Relaxed point defects in PtZn6O8 (Pnnm)

Each is one defect in a periodic cell, named by the atoms that it adds and removes. Nearby atoms may have rearranged, and its site needn't be the most stable one. Unless it was free, the lattice is the bulk crystal's, which may come from another functional.

One interstitial O atom (O97Pt12Zn72, charge -1, atomic moments summing to 0.9 μB), loosely relaxed in r2SCAN:
181
Lattice="9.5633 0 0 4.7816 0 -9.5147 0 22.7835 0" pbc="T T T"
O 5.69 1.785 -9.511
O 10.482 1.79 -9.51
Zn 9.205 3.334 -9.513
O 8.679 14.792 -9.513
O 13.443 14.773 -9.512
Zn 5.113 16.308 -9.511
Zn 9.903 16.327 -9.512
O 8.688 17.895 -9.512
O 13.47 17.887 -9.513
Zn 5.119 19.445 -9.512
Zn 9.906 19.446 -9.512
O 8.617 20.956 -9.507
O 13.391 20.957 -9.508
Pt 9.551 22.765 -9.506
Pt 14.323 22.769 -9.508
Zn 6.867 8.019 -8.003
O 8.372 0.374 -7.923
O 13.151 0.396 -7.923
Zn 6.897 1.683 -7.927
Zn 11.679 1.711 -7.924
O 8.041 3.28 -7.928
O 12.807 3.333 -7.927
Zn 6.802 4.832 -7.928
Zn 11.598 4.908 -7.928
O 12.832 6.432 -7.896
Zn 11.671 8.034 -7.905
O 12.883 9.615 -7.91
Pt 11.92 11.396 -7.942
Pt 7.168 11.475 -7.923
O 10.999 13.222 -7.945
O 6.188 13.282 -7.944
Zn 12.286 14.737 -7.922
Zn 7.505 14.759 -7.93
O 6.291 16.33 -7.926
O 11.081 16.313 -7.925
Zn 7.508 17.883 -7.927
Zn 12.293 17.873 -7.928
O 6.285 19.433 -7.924
O 11.07 19.423 -7.924
Zn 7.415 21.062 -7.921
Zn 12.194 21.058 -7.922
O 5.927 22.356 -7.921
O 10.716 22.355 -7.918
O 8.056 6.282 -7.804
O 8.12 9.744 -7.823
Zn 4.496 6.497 -6.365
O 5.707 8.058 -6.389
Zn 4.566 9.693 -6.373
O 3.532 11.864 -6.377
O 5.692 1.799 -6.341
O 10.482 1.797 -6.338
Zn 4.415 3.339 -6.339
Zn 9.213 3.345 -6.348
O 5.637 4.876 -6.328
O 10.457 4.866 -6.322
Zn 9.268 6.458 -6.318
O 10.464 8.03 -6.321
Zn 9.34 9.669 -6.326
O 5.995 11.043 -6.338
O 10.765 11.007 -6.341
O 8.305 11.942 -6.33
Zn 5.019 13.141 -6.348
Zn 9.817 13.157 -6.35
O 3.891 14.789 -6.336
O 8.682 14.806 -6.348
Zn 5.115 16.332 -6.34
Zn 9.901 16.342 -6.339
O 3.903 17.902 -6.339
O 8.686 17.907 -6.341
Zn 5.117 19.458 -6.339
Zn 9.901 19.461 -6.339
O 3.827 20.97 -6.334
O 8.611 20.969 -6.331
Pt 4.76 22.78 -6.335
Pt 9.546 22.778 -6.336
Zn 6.9 1.734 -4.757
Zn 11.681 1.735 -4.75
O 8.036 3.35 -4.767
Zn 6.863 4.944 -4.777
O 3.284 6.509 -4.8
Zn 6.871 8.08 -4.8
O 3.34 9.634 -4.795
Pt 7.171 11.441 -4.757
Pt 11.949 11.441 -4.777
O 6.226 13.248 -4.758
O 11.007 13.25 -4.765
Zn 7.515 14.761 -4.764
O 6.296 16.326 -4.756
O 11.077 16.329 -4.752
Zn 2.726 17.89 -4.753
Zn 7.508 17.889 -4.756
O 6.285 19.437 -4.754
O 11.066 19.438 -4.752
Zn 2.625 21.075 -4.75
Zn 7.406 21.074 -4.751
O 5.93 22.37 -4.755
O 3.588 0.41 -4.748
O 8.371 0.41 -4.749
O 3.258 3.35 -4.747
Zn 11.645 4.942 -4.748
O 8.069 6.509 -4.736
Zn 11.651 8.079 -4.74
O 8.127 9.633 -4.746
Zn 2.731 14.763 -4.745
O 10.71 22.371 -4.748
O 5.701 1.795 -3.169
O 10.474 1.799 -3.166
Zn 4.433 3.346 -3.164
Zn 9.195 3.336 -3.176
O 5.681 4.865 -3.199
O 10.419 4.872 -3.196
Zn 4.484 6.454 -3.221
Zn 9.28 6.493 -3.169
O 5.68 8.029 -3.219
Zn 4.555 9.668 -3.22
Zn 9.351 9.689 -3.167
O 5.983 11.005 -3.192
O 10.777 11.043 -3.193
O 3.523 11.941 -3.204
O 8.314 11.863 -3.157
Zn 9.802 13.139 -3.175
Zn 5.036 13.154 -3.171
O 3.901 14.804 -3.163
O 8.676 14.788 -3.174
Zn 5.12 16.34 -3.167
Zn 9.897 16.332 -3.166
O 3.904 17.906 -3.168
O 8.686 17.902 -3.171
Zn 5.12 19.46 -3.167
Zn 9.899 19.459 -3.167
O 3.831 20.969 -3.171
O 8.609 20.971 -3.168
Pt 4.765 22.777 -3.167
Pt 9.542 22.78 -3.162
O 10.494 8.054 -3.142
O 3.279 6.268 -1.73
O 3.344 9.743 -1.712
O 3.592 0.371 -1.575
O 8.369 0.396 -1.575
Zn 2.117 1.68 -1.581
Zn 6.897 1.71 -1.583
O 3.261 3.275 -1.584
O 8.024 3.333 -1.587
Zn 2.019 4.825 -1.593
Zn 6.817 4.908 -1.589
O 8.054 6.431 -1.634
Zn 6.888 8.031 -1.637
O 8.103 9.612 -1.628
Pt 7.141 11.394 -1.591
Pt 2.387 11.474 -1.609
O 6.221 13.221 -1.58
O 1.406 13.279 -1.578
Zn 7.507 14.736 -1.588
Zn 2.723 14.757 -1.58
O 1.51 16.329 -1.581
O 6.301 16.311 -1.584
Zn 2.727 17.882 -1.582
Zn 7.512 17.873 -1.584
O 1.505 19.433 -1.582
O 6.289 19.423 -1.584
Zn 2.634 21.061 -1.58
Zn 7.412 21.058 -1.58
O 1.147 22.356 -1.58
O 5.933 22.355 -1.584
Zn 2.09 8.01 -1.528
Zn 9.188 3.313 0
O 0.845 4.855 -0.002
O 5.625 4.902 -0.001
Zn 9.177 6.44 -0.007
Zn 4.421 6.482 -0.007
O 0.688 8.025 -0.006
O 3.313 8.048 -0.01
O 5.863 7.983 -0.012
Zn 4.522 9.563 -0.006
Zn 9.291 9.698 -0.01
O 5.952 10.949 -0.008
O 1.235 11.007 -0.008
O 8.313 11.803 -0.01
O 3.529 11.896 -0.009
Zn 0.214 13.117 -0.002
Zn 5.018 13.133 -0.006

One interstitial Zn atom (O96Pt12Zn73, charge +2), loosely relaxed in r2SCAN:
181
Lattice="9.5633 0 0 4.7816 0 -9.5147 0 22.7835 0" pbc="T T T"
Zn 13.782 6.487 -9.512
Zn 9.341 9.739 -9.513
O 8.693 14.761 -9.514
Zn 5.123 16.331 -9.513
Zn 9.905 16.328 -9.514
O 8.646 20.966 -9.513
Pt 9.59 22.761 -9.51
O 7.974 6.489 -7.956
O 8.42 0.39 -7.93
O 13.199 0.416 -7.928
Zn 6.918 1.618 -7.93
Zn 11.705 1.67 -7.93
O 8.06 3.293 -7.932
O 12.831 3.351 -7.93
Zn 11.601 4.866 -7.909
O 12.762 6.49 -7.889
Zn 11.606 8.113 -7.908
O 8.147 9.611 -7.935
O 12.907 9.587 -7.932
Pt 7.192 11.418 -7.934
Pt 11.98 11.416 -7.921
O 6.25 13.207 -7.929
O 11.04 13.208 -7.925
Zn 7.524 14.761 -7.928
Zn 12.306 14.762 -7.926
O 6.301 16.299 -7.928
O 11.083 16.299 -7.928
Zn 7.513 17.867 -7.929
Zn 12.297 17.866 -7.93
O 6.3 19.425 -7.929
O 11.084 19.421 -7.928
Zn 7.439 21.037 -7.926
Zn 12.221 21.035 -7.927
O 5.961 22.361 -7.931
O 10.758 22.357 -7.926
Zn 6.793 4.674 -7.719
Zn 6.804 8.277 -7.721
O 5.72 1.816 -6.351
O 10.376 4.901 -6.372
O 10.39 8.035 -6.372
O 6.029 10.968 -6.352
O 10.515 1.805 -6.345
Zn 4.391 3.269 -6.316
Zn 9.224 3.28 -6.329
O 5.573 4.893 -6.28
Zn 4.395 6.477 -6.317
Zn 9.205 6.475 -6.33
O 5.588 8.044 -6.283
Zn 4.501 9.742 -6.322
Zn 9.325 9.727 -6.325
O 10.807 10.984 -6.343
O 3.582 11.814 -6.332
O 8.357 11.824 -6.345
Zn 5.046 13.151 -6.34
Zn 9.83 13.151 -6.341
O 3.912 14.76 -6.341
O 8.694 14.759 -6.343
Zn 5.123 16.328 -6.341
Zn 9.904 16.327 -6.342
O 3.912 17.887 -6.344
O 8.692 17.886 -6.344
Zn 5.131 19.437 -6.342
Zn 9.913 19.433 -6.343
O 3.86 20.978 -6.34
O 8.644 20.973 -6.339
Pt 4.795 22.776 -6.337
Pt 9.583 22.77 -6.346
O 3.634 0.422 -4.755
O 8.42 0.42 -4.758
Zn 6.917 1.668 -4.768
Zn 11.697 1.671 -4.752
O 8.008 3.354 -4.781
Zn 11.58 4.897 -4.816
O 7.987 6.488 -4.786
Zn 11.586 8.072 -4.816
O 8.089 9.578 -4.775
Pt 2.401 11.409 -4.753
Pt 7.183 11.41 -4.762
O 6.254 13.208 -4.759
O 11.035 13.208 -4.754
Zn 2.742 14.759 -4.756
Zn 7.523 14.759 -4.758
O 6.302 16.3 -4.756
O 11.084 16.3 -4.757
Zn 2.733 17.869 -4.759
Zn 7.515 17.869 -4.758
O 6.301 19.426 -4.757
O 11.083 19.427 -4.757
Zn 2.654 21.043 -4.755
Zn 7.438 21.04 -4.756
O 5.974 22.367 -4.764
O 10.75 22.37 -4.754
O 3.226 3.357 -4.739
Zn 6.803 4.896 -4.708
O 3.203 6.486 -4.736
Zn 6.805 8.074 -4.71
O 3.306 9.577 -4.746
O 5.735 1.805 -3.174
O 10.504 1.814 -3.165
Zn 4.449 3.283 -3.198
Zn 9.174 3.266 -3.207
O 10.355 4.893 -3.239
Zn 4.424 6.476 -3.199
Zn 9.177 6.478 -3.206
O 5.61 8.035 -3.15
O 10.375 8.042 -3.236
Zn 4.542 9.726 -3.197
Zn 9.284 9.739 -3.201
O 6.025 10.983 -3.171
O 10.812 10.964 -3.161
O 3.576 11.824 -3.172
O 8.365 11.812 -3.184
Zn 5.049 13.151 -3.172
Zn 9.827 13.151 -3.172
O 3.912 14.759 -3.17
O 8.694 14.759 -3.171
Zn 5.123 16.327 -3.171
Zn 9.905 16.327 -3.172
O 3.91 17.886 -3.173
O 8.693 17.887 -3.173
Zn 5.132 19.433 -3.171
Zn 9.913 19.436 -3.172
O 3.863 20.974 -3.174
O 8.642 20.977 -3.17
Pt 4.803 22.77 -3.18
Pt 9.576 22.774 -3.168
O 5.6 4.905 -3.147
Zn 2.01 4.657 -1.804
Zn 2.021 8.295 -1.798
O 3.644 0.387 -1.583
O 8.412 0.418 -1.585
Zn 2.14 1.613 -1.587
Zn 6.921 1.672 -1.588
O 3.287 3.287 -1.589
O 8.052 3.35 -1.591
Zn 6.827 4.868 -1.61
O 3.206 6.486 -1.562
O 7.986 6.492 -1.626
Zn 6.827 8.113 -1.613
O 3.371 9.615 -1.581
O 8.129 9.587 -1.587
Pt 2.411 11.421 -1.582
Pt 7.198 11.415 -1.593
O 1.468 13.207 -1.584
O 6.259 13.208 -1.588
Zn 2.743 14.761 -1.586
Zn 7.524 14.762 -1.587
O 1.519 16.298 -1.585
O 6.301 16.299 -1.585
Zn 2.732 17.866 -1.588
Zn 7.515 17.866 -1.587
O 1.519 19.424 -1.586
O 6.302 19.422 -1.586
Zn 2.66 21.034 -1.585
Zn 7.438 21.037 -1.585
O 1.185 22.358 -1.586
O 5.971 22.359 -1.59
O 0.952 1.815 -0.002
O 5.735 1.798 -0.001
Zn 4.447 3.278 0.001
Zn 9.189 3.254 -0.002
O 0.866 4.918 -0.004
O 5.661 4.859 -0.003
Zn 2.049 6.463 -0.011
Zn 4.645 6.48 -0.008
O 0.878 8.016 -0.006
O 5.681 8.082 -0.003
Zn 9.296 9.763 0
O 1.254 10.965 0
O 6.036 11.005 0.001
O 3.583 11.833 0
O 8.365 11.824 -0.001
Zn 0.265 13.162 0.001
Zn 5.055 13.159 0.001
O 8.691 14.765 0.001
O 3.908 17.883 -0.001
O 8.693 17.889 -0.001
Zn 0.35 19.436 0
Zn 5.134 19.427 0.001
O 8.643 20.978 0.001
Pt 0.008 22.777 -0.005

One interstitial Zn atom (O96Pt12Zn73, charge +1, atomic moments summing to 0.6 μB), loosely relaxed in r2SCAN:
181
Lattice="9.5633 0 0 4.7816 0 -9.5147 0 22.7835 0" pbc="T T T"
Zn 9.425 6.476 -9.513
Zn 13.798 6.479 -9.511
Zn 5.04 13.151 -9.514
Zn 5.125 16.326 -9.513
O 8.64 20.953 -9.513
O 8.407 0.374 -7.931
O 13.185 0.399 -7.932
Zn 6.917 1.634 -7.93
Zn 11.701 1.68 -7.933
O 8.066 3.283 -7.927
O 12.832 3.337 -7.93
Zn 11.612 4.872 -7.912
O 7.99 6.491 -7.944
O 12.773 6.49 -7.885
Zn 11.61 8.099 -7.91
O 8.142 9.63 -7.931
O 12.9 9.599 -7.932
Pt 7.188 11.432 -7.934
Pt 11.964 11.418 -7.928
O 6.241 13.223 -7.929
O 11.034 13.222 -7.925
Zn 7.523 14.757 -7.928
Zn 12.305 14.759 -7.927
O 6.302 16.302 -7.928
O 11.084 16.303 -7.928
Zn 7.516 17.867 -7.93
Zn 12.299 17.866 -7.93
O 6.3 19.42 -7.929
O 11.083 19.416 -7.928
Zn 7.437 21.04 -7.927
Zn 12.217 21.039 -7.927
O 10.746 22.347 -7.929
O 5.956 22.352 -7.931
Zn 6.805 4.686 -7.722
Zn 6.812 8.264 -7.728
O 5.713 1.801 -6.351
O 10.393 4.899 -6.368
O 10.4 8.045 -6.366
O 6.016 10.988 -6.354
O 10.509 1.791 -6.345
Zn 4.4 3.284 -6.321
Zn 9.233 3.296 -6.326
O 5.587 4.887 -6.273
Zn 4.418 6.477 -6.319
Zn 9.217 6.476 -6.326
O 5.598 8.057 -6.277
Zn 4.503 9.732 -6.326
Zn 9.326 9.719 -6.325
O 10.796 11.003 -6.343
O 3.571 11.823 -6.337
O 8.349 11.837 -6.344
Zn 5.04 13.145 -6.341
Zn 9.828 13.147 -6.342
O 3.91 14.765 -6.341
O 8.693 14.766 -6.343
Zn 5.125 16.325 -6.341
Zn 9.907 16.325 -6.342
O 3.913 17.884 -6.344
O 8.693 17.883 -6.344
Zn 5.131 19.437 -6.343
Zn 9.913 19.433 -6.343
O 3.854 20.964 -6.341
O 8.638 20.96 -6.339
Pt 4.786 22.769 -6.344
Pt 9.576 22.763 -6.346
O 3.624 0.404 -4.757
O 8.408 0.402 -4.76
Zn 6.916 1.677 -4.769
Zn 11.696 1.679 -4.753
O 8.014 3.343 -4.78
Zn 11.602 4.904 -4.812
O 8.006 6.493 -4.774
Zn 11.602 8.068 -4.812
O 8.089 9.597 -4.773
Pt 2.391 11.418 -4.753
Pt 7.174 11.419 -4.763
O 6.246 13.223 -4.76
O 11.027 13.224 -4.753
Zn 2.741 14.757 -4.755
Zn 7.523 14.757 -4.758
O 6.303 16.304 -4.756
O 11.085 16.304 -4.757
Zn 2.735 17.869 -4.759
Zn 7.516 17.869 -4.758
O 6.3 19.42 -4.758
O 11.082 19.421 -4.757
Zn 2.651 21.045 -4.756
Zn 7.434 21.044 -4.756
O 5.963 22.357 -4.765
O 10.742 22.359 -4.755
O 3.233 3.344 -4.744
Zn 6.822 4.905 -4.709
O 3.224 6.491 -4.739
Zn 6.818 8.07 -4.708
O 3.306 9.597 -4.747
O 5.728 1.791 -3.177
O 10.497 1.8 -3.169
Zn 4.455 3.296 -3.201
Zn 9.181 3.28 -3.203
O 5.616 4.898 -3.151
O 10.37 4.884 -3.244
Zn 4.44 6.472 -3.192
Zn 9.203 6.476 -3.195
O 5.62 8.045 -3.151
O 10.386 8.055 -3.239
Zn 4.543 9.717 -3.197
Zn 9.289 9.729 -3.197
O 6.014 11.001 -3.173
O 10.8 10.987 -3.161
O 3.567 11.838 -3.175
O 8.354 11.821 -3.181
Zn 5.046 13.146 -3.171
Zn 9.821 13.145 -3.172
O 3.912 14.765 -3.17
O 8.692 14.765 -3.171
Zn 5.125 16.325 -3.171
Zn 9.907 16.324 -3.172
O 3.912 17.883 -3.173
O 8.695 17.883 -3.173
Zn 5.132 19.433 -3.171
Zn 9.913 19.436 -3.172
O 3.857 20.96 -3.175
O 8.636 20.963 -3.172
Pt 4.795 22.762 -3.176
Pt 9.568 22.768 -3.169
Zn 2.028 4.677 -1.798
Zn 2.035 8.273 -1.789
O 3.627 0.372 -1.586
O 8.401 0.4 -1.584
Zn 2.136 1.631 -1.588
Zn 6.918 1.68 -1.589
O 3.291 3.277 -1.595
O 8.052 3.335 -1.59
Zn 6.837 4.872 -1.609
O 3.216 6.49 -1.57
O 7.998 6.49 -1.627
Zn 6.834 8.096 -1.61
O 3.365 9.634 -1.586
O 8.123 9.598 -1.589
Pt 2.407 11.434 -1.582
Pt 7.184 11.417 -1.589
O 1.459 13.223 -1.584
O 6.253 13.22 -1.589
Zn 2.742 14.758 -1.585
Zn 7.524 14.759 -1.586
O 1.521 16.302 -1.585
O 6.303 16.302 -1.585
Zn 2.734 17.867 -1.588
Zn 7.517 17.866 -1.587
O 1.519 19.42 -1.586
O 6.301 19.417 -1.586
Zn 2.657 21.039 -1.585
Zn 7.436 21.04 -1.586
O 5.964 22.348 -1.591
O 1.177 22.35 -1.588
O 0.944 1.798 -0.002
O 5.725 1.786 -0.003
Zn 4.447 3.295 -0.001
Zn 9.199 3.271 -0.002
O 0.869 4.903 -0.002
O 5.672 4.855 -0.004
Zn 2.055 6.457 -0.004
O 0.886 8.03 -0.002
O 5.686 8.085 -0.003
Zn 4.554 9.723 0.001
Zn 9.3 9.741 -0.001
O 1.241 10.986 0
O 6.018 11.016 -0.001
O 3.574 11.846 -0.001
O 8.357 11.827 -0.002
Zn 5.053 13.152 0
O 3.911 14.766 0.001
O 8.691 14.768 0.001
Zn 5.126 16.325 0.001
O 3.91 17.88 -0.001
O 8.695 17.885 -0.001
Zn 0.35 19.437 0
Zn 5.134 19.428 0
O 8.636 20.964 0.001
Pt 0.008 22.766 -0.004
Pt 4.797 22.754 -0.001

One interstitial Pt atom (O96Pt13Zn72, charge +2), loosely relaxed in r2SCAN:
181
Lattice="9.5633 0 0 4.7816 0 -9.5147 0 22.7835 0" pbc="T T T"
Pt 9.564 -0.001 -9.466
O 5.718 1.809 -9.455
O 10.488 1.821 -9.462
Zn 9.429 9.726 -9.495
Zn 9.904 19.448 -9.501
Zn 5.127 19.462 -9.495
O 8.629 20.982 -9.477
O 13.408 20.984 -9.473
Pt 4.781 22.781 -9.463
Zn 13.942 3.245 -9.398
Zn 9.2 3.305 -9.389
O 10.367 4.919 -9.407
Zn 13.902 6.342 -9.396
O 5.585 4.84 -9.347
Zn 9.222 6.511 -9.34
O 5.464 7.917 -9.201
O 6.261 13.129 -8.071
Zn 11.635 8.04 -8
Pt 7.215 11.315 -8.022
Pt 12.016 11.434 -7.993
O 11.078 13.229 -8.012
Zn 7.528 14.712 -7.988
Zn 12.317 14.794 -7.964
O 6.319 16.27 -7.952
O 8.394 0.417 -7.884
O 13.179 0.419 -7.88
Zn 6.907 1.681 -7.866
Zn 11.669 1.667 -7.867
O 8.178 9.554 -7.908
O 12.864 9.589 -7.939
O 11.089 16.32 -7.946
Zn 7.515 17.862 -7.93
Zn 12.296 17.896 -7.93
O 6.3 19.419 -7.912
O 11.072 19.439 -7.913
Zn 7.427 21.047 -7.888
Zn 12.206 21.058 -7.884
O 5.952 22.363 -7.879
O 10.731 22.375 -7.878
O 12.765 3.338 -7.838
O 8.008 3.353 -7.826
Zn 6.784 4.881 -7.765
Zn 11.552 4.871 -7.817
O 8.006 6.44 -7.818
O 12.757 6.448 -7.787
Zn 6.852 8.01 -7.711
O 10.394 8.036 -6.493
O 8.309 11.918 -6.476
Zn 5.085 13.164 -6.454
Zn 4.55 9.724 -6.416
Zn 9.363 9.725 -6.359
O 6.041 10.965 -6.428
O 10.812 11.039 -6.42
O 3.605 11.857 -6.41
Zn 9.852 13.189 -6.439
O 3.941 14.771 -6.396
O 8.705 14.782 -6.406
Zn 5.139 16.347 -6.362
Zn 9.911 16.353 -6.359
Pt 4.784 0.003 -6.294
Pt 9.555 0.007 -6.296
O 5.709 1.825 -6.282
O 10.477 1.826 -6.282
Zn 4.389 3.289 -6.274
O 3.917 17.898 -6.347
O 8.691 17.902 -6.342
Zn 5.127 19.463 -6.327
Zn 9.903 19.464 -6.327
O 3.846 20.989 -6.297
O 8.624 20.989 -6.297
Zn 9.178 3.311 -6.247
O 5.535 4.907 -6.232
O 10.388 4.898 -6.22
Zn 4.381 6.493 -6.222
Zn 9.217 6.475 -6.247
O 5.585 8.042 -6.227
Zn 11.599 8.246 -5.029
Pt 7.198 11.453 -4.851
O 6.267 13.25 -4.854
O 7.892 6.435 -4.79
Zn 6.883 8.118 -4.757
O 3.352 9.646 -4.823
O 8.118 9.646 -4.835
Pt 11.987 11.469 -4.835
O 11.04 13.248 -4.835
Zn 2.77 14.789 -4.811
Zn 7.546 14.795 -4.818
O 6.312 16.325 -4.772
O 11.098 16.319 -4.78
Zn 2.732 17.903 -4.763
Zn 7.515 17.904 -4.754
O 3.618 0.435 -4.711
O 8.398 0.44 -4.708
Zn 6.911 1.7 -4.698
Zn 11.679 1.683 -4.706
O 3.234 3.359 -4.668
Zn 6.736 4.839 -4.689
Zn 11.585 4.857 -4.698
O 6.292 19.448 -4.737
O 11.072 19.449 -4.741
Zn 2.638 21.073 -4.711
Zn 7.423 21.07 -4.709
O 5.953 22.385 -4.708
O 10.731 22.396 -4.706
O 8.035 3.378 -4.639
O 3.142 6.572 -4.524
O 10.12 7.976 -3.652
Zn 4.661 9.713 -3.359
O 10.859 10.972 -3.253
O 8.401 11.838 -3.273
O 3.582 11.96 -3.272
Zn 8.914 6.414 -3.172
O 5.714 8.058 -3.173
Zn 9.341 9.74 -3.241
O 6.06 11.049 -3.246
Zn 5.106 13.221 -3.242
Zn 9.854 13.177 -3.239
O 3.928 14.799 -3.214
O 8.712 14.779 -3.225
Zn 5.129 16.371 -3.186
Zn 9.92 16.351 -3.193
O 3.907 17.916 -3.175
O 8.698 17.903 -3.169
Zn 5.122 19.471 -3.153
Zn 9.905 19.467 -3.152
Pt 4.782 0.012 -3.126
Pt 9.56 0.024 -3.119
O 5.714 1.831 -3.114
O 10.497 1.858 -3.105
Zn 4.407 3.3 -3.095
Zn 9.205 3.334 -3.066
O 5.599 4.899 -3.054
Zn 4.569 6.517 -3.114
O 3.846 20.999 -3.13
O 8.636 21.006 -3.128
O 10.46 5.06 -3.01
Zn 1.867 6.99 -2.789
O 8.136 9.581 -1.676
O 3.605 9.692 -1.728
Pt 2.498 11.406 -1.708
Pt 7.246 11.424 -1.668
Zn 6.848 8.084 -1.579
O 1.468 13.157 -1.629
O 6.307 13.221 -1.65
Zn 2.752 14.741 -1.638
Zn 7.537 14.802 -1.649
O 1.534 16.287 -1.605
O 6.305 16.323 -1.601
Zn 2.732 17.878 -1.588
Zn 7.515 17.899 -1.583
O 1.513 19.43 -1.568
O 6.294 19.444 -1.57
O 3.622 0.428 -1.537
O 8.401 0.436 -1.53
Zn 2.13 1.67 -1.523
Zn 6.908 1.694 -1.528
O 3.266 3.358 -1.488
O 8.033 3.373 -1.497
Zn 6.771 4.867 -1.457
O 7.98 6.462 -1.486
Zn 2.642 21.053 -1.545
Zn 7.424 21.066 -1.542
O 1.173 22.379 -1.54
O 5.954 22.383 -1.541
O 3.141 6.659 -1.412
Zn 1.982 4.743 -1.329
Pt 2.22 8.54 -0.804
O 1.491 10.423 -0.197
O 6.1 11.007 -0.073
O 3.63 11.758 -0.068
O 8.485 11.755 -0.067
Zn 5.077 13.135 -0.073
Zn 0.248 13.23 -0.081
O 3.928 14.732 -0.054
O 5.66 8.028 -0.032
Zn 9.201 9.641 -0.032
O 8.686 14.799 -0.05
Zn 5.123 16.324 -0.012
Zn 0.356 16.356 -0.017
O 3.912 17.883 -0.003
O 8.698 17.9 0
